Relaxed crystal structures

TlFe2Se2 (Cmcm), relaxed in r2SCAN:
{"group": "Cmcm", "cell": {"a": 5.534, "b": 14.499, "c": 5.436}, "sites": [["Tl", "4c", 0, 0.2464, 0.25], ["Fe", "8e", 0.2264, 0, 0], ["Se", "4c", 0, 0.5989, 0.25], ["Se", "4c", 0, 0.8839, 0.25]]}
